Relaxed structures: P-3m1 SnS2(0001) on P213 FeSi(100)

5 cells of SnS2(0001) on 3 of FeSi(100), with [1-100] along [011]; the film is strained by +1.9% and −2.0% in the plane and +0.2% along its normal. The learned potential PET-MAD placed the film on the substrate, for up to three pairs of terminations. DFT then relaxed up to 6 Å on each side of the interface, with the rest of the substrate held and the rest of the film rigid, and the same atoms of each slab alone.

The interface (66 Fe, 40 S, 66 Si and 20 Sn atoms), relaxed in r2SCAN+rVV10:
192
Lattice="4.3987 4.3987 0 -8.7973 4.3987 0 0 0 60.48" pbc="T T F"
Si -0.514 1.784 7.391
Fe -2.708 2.608 7.425
Fe 1.69 2.608 7.425
Si -4.913 6.183 7.391
Si -0.514 6.183 7.391
Fe -2.708 7.007 7.425
Si -6.999 4.802 8.057
Si -2.601 4.802 8.057
Si 1.798 4.802 8.057
Fe -4.859 3.939 8.267
Fe -0.46 3.939 8.267
Fe 3.938 3.939 8.267
Fe 0.479 1.694 9.498
Si -1.795 2.604 9.535
Si 2.604 2.604 9.535
Fe -3.919 6.093 9.498
Fe 0.479 6.093 9.498
Si -1.795 7.003 9.535
Si -3.997 3.992 10.361
Si 0.401 3.992 10.361
Si -3.997 8.391 10.361
Fe -6.106 4.891 10.453
Fe -1.707 4.891 10.453
Fe 2.691 4.892 10.453
Si -0.408 1.797 11.749
Fe -2.693 2.692 11.652
Fe 1.706 2.692 11.652
Si -4.806 6.195 11.749
Si -0.408 6.195 11.749
Fe -2.693 7.091 11.652
Si -6.999 4.8 12.544
Si -2.601 4.8 12.544
Si 1.798 4.8 12.544
Fe -4.895 3.902 12.64
Fe -0.497 3.902 12.64
Fe 3.902 3.902 12.64
Fe 0.497 1.703 13.846
Fe -3.902 6.101 13.846
Fe 0.497 6.101 13.846
Si -1.798 2.601 13.941
Si 2.601 2.601 13.941
Si -1.798 6.999 13.941
Si -3.997 3.997 14.744
Si 0.401 3.997 14.744
Si -3.997 8.396 14.744
Fe -6.101 4.895 14.839
Fe -1.703 4.895 14.839
Fe 2.696 4.895 14.839
Fe -2.696 2.696 16.045
Fe 1.703 2.696 16.045
Fe -2.696 7.095 16.045
Si -0.401 1.798 16.141
Si -4.8 6.197 16.141
Si -0.401 6.197 16.141
Si -6.999 4.8 16.943
Si -2.601 4.8 16.943
Si 1.798 4.8 16.943
Fe -4.895 3.902 17.038
Fe -0.497 3.902 17.038
Fe 3.902 3.902 17.038
Fe 0.497 1.703 18.245
Fe -3.902 6.101 18.245
Fe 0.497 6.101 18.245
Si -1.798 2.601 18.34
Si 2.601 2.601 18.34
Si -1.798 6.999 18.34
Si -3.997 3.997 19.142
Si 0.401 3.997 19.142
Si -3.997 8.396 19.142
Fe -6.101 4.895 19.238
Fe -1.703 4.895 19.238
Fe 2.696 4.895 19.238
Fe -2.696 2.696 20.444
Fe 1.703 2.696 20.444
Fe -2.696 7.095 20.444
Si -0.401 1.798 20.539
Si -4.8 6.197 20.539
Si -0.401 6.197 20.539
Si -6.999 4.8 21.342
Si -2.601 4.8 21.342
Si 1.798 4.8 21.342
Fe -4.895 3.902 21.437
Fe -0.497 3.902 21.437
Fe 3.902 3.902 21.437
Fe 0.497 1.703 22.643
Fe -3.902 6.101 22.643
Fe 0.497 6.101 22.643
Si -1.798 2.601 22.739
Si 2.601 2.601 22.739
Si -1.798 6.999 22.739
Si -3.997 3.997 23.541
Si 0.401 3.997 23.541
Si -3.997 8.396 23.541
Fe -6.101 4.895 23.636
Fe -1.703 4.895 23.636
Fe 2.696 4.895 23.636
Fe -2.696 2.696 24.843
Fe 1.703 2.696 24.843
Fe -2.696 7.095 24.843
Si -0.401 1.798 24.938
Si -4.8 6.197 24.938
Si -0.401 6.197 24.938
Si -7.008 4.806 25.742
Si -2.605 4.803 25.724
Si 1.802 4.789 25.738
Fe -4.904 3.905 25.829
Fe -0.489 3.893 25.823
Fe 3.904 3.906 25.841
Fe -3.912 6.11 27.032
Fe 0.51 6.085 27.025
Fe 0.506 1.716 27.065
Si -1.786 2.592 27.121
Si -1.803 7.011 27.115
Si 2.609 2.61 27.154
Si -3.983 3.962 27.898
Fe -1.728 4.9 27.93
Si 0.382 3.992 27.962
Fe -6.104 4.908 28.05
Fe 2.703 4.889 28.042
Si -4.005 8.392 27.952
Fe -2.693 2.592 29.234
Fe -2.693 7.059 29.245
Fe 1.716 2.694 29.291
Si -0.382 6.095 29.294
Si -0.414 1.827 29.374
Si -4.791 6.156 29.398
Si -2.75 4.925 29.905
Fe -4.823 3.813 30.122
Si -7.162 4.889 30.055
Fe -0.64 3.959 30.226
Si 1.64 4.87 30.163
Fe 3.85 4.03 30.32
S -2.929 3.33 31.328
S -5.984 6.693 31.352
S -2.136 7.647 31.375
S 0.39 4.703 32
S -0.606 0.872 32.166
Sn 2.256 4.087 33.871
Sn -7.3 4.832 34.029
Sn -1.325 3.273 34.123
Sn -3.907 5.607 34.226
Sn -0.542 6.766 34.321
S 0.849 2.548 35.321
S -2.729 1.564 35.439
S -4.557 7.834 35.353
S -1.899 5.199 35.802
S -5.413 4.373 35.87
S -0.725 1.095 38.614
S -3.364 3.735 38.614
S 0.155 4.614 38.614
S -6.003 6.374 38.614
S -2.484 7.254 38.614
Sn -1.313 3.149 40.081
Sn 2.206 4.029 40.081
Sn -7.471 4.909 40.081
Sn -3.952 5.788 40.081
Sn -0.434 6.668 40.081
S -2.781 1.682 41.545
S 0.738 2.562 41.545
S -5.42 4.321 41.545
S -1.901 5.201 41.545
S -4.54 7.84 41.545
S -0.725 1.095 44.555
S -3.364 3.735 44.555
S 0.155 4.614 44.555
S -6.003 6.374 44.555
S -2.484 7.254 44.555
Sn -1.313 3.149 46.022
Sn 2.206 4.029 46.022
Sn -7.471 4.909 46.022
Sn -3.952 5.788 46.022
Sn -0.434 6.668 46.022
S -2.781 1.682 47.486
S 0.738 2.562 47.486
S -5.42 4.321 47.486
S -1.901 5.201 47.486
S -4.54 7.84 47.486
S -0.75 1.071 50.488
S -3.389 3.71 50.488
S 0.13 4.59 50.488
S -6.028 6.349 50.488
S -2.51 7.229 50.488
Sn -1.337 3.123 51.954
Sn 2.182 4.003 51.954
Sn -7.495 4.882 51.954
Sn -3.977 5.762 51.954
Sn -0.458 6.642 51.954
S -2.807 1.655 53.418
S 0.713 2.534 53.418
S -5.446 4.294 53.418
S -1.927 5.173 53.418
S -4.566 7.813 53.418

The strained slab of P-3m1 SnS2(0001) alone (40 S and 20 Sn atoms), relaxed in r2SCAN+rVV10:
60
Lattice="4.3987 4.3987 0 -8.7973 4.3987 0 0 0 34.56" pbc="T T F"
S -0.618 1.027 6.913
S -3.256 3.666 6.913
S 0.263 4.546 6.913
S -5.896 6.306 6.913
S -2.376 7.185 6.913
Sn -1.204 3.078 8.378
Sn 2.316 3.957 8.378
Sn -7.362 4.837 8.379
Sn -3.842 5.716 8.378
Sn -0.324 6.596 8.379
S -2.673 1.608 9.843
S 0.847 2.487 9.842
S -5.311 4.248 9.843
S -1.792 5.127 9.843
S -4.431 7.767 9.843
S -0.646 0.995 12.843
S -3.286 3.634 12.843
S 0.233 4.514 12.843
S -5.925 6.273 12.843
S -2.406 7.153 12.843
Sn -1.235 3.049 14.31
Sn 2.284 3.928 14.31
Sn -7.393 4.808 14.31
Sn -3.874 5.688 14.31
Sn -0.355 6.567 14.31
S -2.703 1.581 15.774
S 0.816 2.461 15.774
S -5.342 4.221 15.774
S -1.823 5.1 15.774
S -4.462 7.74 15.774
S -0.646 0.995 18.784
S -3.286 3.634 18.784
S 0.233 4.514 18.784
S -5.925 6.273 18.784
S -2.406 7.153 18.784
Sn -1.235 3.049 20.251
Sn 2.284 3.928 20.251
Sn -7.393 4.808 20.251
Sn -3.874 5.688 20.251
Sn -0.355 6.567 20.251
S -2.703 1.581 21.715
S 0.816 2.461 21.715
S -5.342 4.221 21.715
S -1.823 5.1 21.715
S -4.462 7.74 21.715
S -0.671 0.97 24.718
S -3.311 3.609 24.718
S 0.208 4.489 24.718
S -5.95 6.248 24.718
S -2.431 7.128 24.718
Sn -1.259 3.022 26.183
Sn 2.26 3.902 26.183
Sn -7.417 4.782 26.183
Sn -3.898 5.661 26.183
Sn -0.379 6.541 26.183
S -2.728 1.554 27.647
S 0.791 2.434 27.647
S -5.367 4.193 27.647
S -1.848 5.073 27.647
S -4.487 7.712 27.647
